Relaxed structures: ScV2N2Br

In ScV2N2Br, every Br atom was replaced by Cl or I. Each began in the structure of ScV2N2Br, and the atoms and the lattice relaxed within its symmetry.

ScV2N2Br (P-6m2), relaxed in SCAN (VASP):
{"group": "P-6m2", "cell": {"a": 3.105, "c": 9.322}, "sites": [["Br", "1c", "1/3", "2/3", 0], ["N", "2i", "2/3", "1/3", 0.3458], ["Sc", "1b", 0, 0, 0.5], ["V", "2h", "1/3", "2/3", 0.2535]]}

ScV2N2Br (P-6m2), relaxed in AM05 (SIESTA):
{"group": "P-6m2", "cell": {"a": 3.07, "c": 9.315}, "sites": [["Br", "1c", "1/3", "2/3", 0], ["N", "2i", "2/3", "1/3", 0.348], ["Sc", "1b", 0, 0, 0.5], ["V", "2h", "1/3", "2/3", 0.2526]]}

ScV2N2Cl (P-6m2), relaxed in PBEsol (VASP):
{"group": "P-6m2", "cell": {"a": 3.009, "c": 9.137}, "sites": [["Cl", "1c", "1/3", "2/3", 0], ["N", "2i", "2/3", "1/3", 0.3448], ["Sc", "1b", 0, 0, 0.5], ["V", "2h", "1/3", "2/3", 0.2401]]}

ScV2N2Cl (P-6m2), relaxed in SCAN (VASP):
{"group": "P-6m2", "cell": {"a": 3.05, "c": 9.126}, "sites": [["Cl", "1c", "1/3", "2/3", 0], ["N", "2i", "2/3", "1/3", 0.3431], ["Sc", "1b", 0, 0, 0.5], ["V", "2h", "1/3", "2/3", 0.2422]]}

ScV2N2Cl (P-6m2), relaxed in AM05 (SIESTA):
{"group": "P-6m2", "cell": {"a": 3.005, "c": 9.17}, "sites": [["Cl", "1c", "1/3", "2/3", 0], ["N", "2i", "2/3", "1/3", 0.3457], ["Sc", "1b", 0, 0, 0.5], ["V", "2h", "1/3", "2/3", 0.2395]]}

ScV2N2I (P-6m2), relaxed in PBEsol (VASP):
{"group": "P-6m2", "cell": {"a": 3.124, "c": 9.653}, "sites": [["I", "1c", "1/3", "2/3", 0], ["N", "2i", "2/3", "1/3", 0.3528], ["Sc", "1b", 0, 0, 0.5], ["V", "2h", "1/3", "2/3", 0.2674]]}

ScV2N2I (P-6m2), relaxed in SCAN (VASP):
{"group": "P-6m2", "cell": {"a": 3.156, "c": 9.673}, "sites": [["I", "1c", "1/3", "2/3", 0], ["N", "2i", "2/3", "1/3", 0.3515], ["Sc", "1b", 0, 0, 0.5], ["V", "2h", "1/3", "2/3", 0.268]]}

ScV2N2I (P-6m2), relaxed in AM05 (SIESTA):
{"group": "P-6m2", "cell": {"a": 3.128, "c": 9.689}, "sites": [["I", "1c", "1/3", "2/3", 0], ["N", "2i", "2/3", "1/3", 0.3535], ["Sc", "1b", 0, 0, 0.5], ["V", "2h", "1/3", "2/3", 0.268]]}
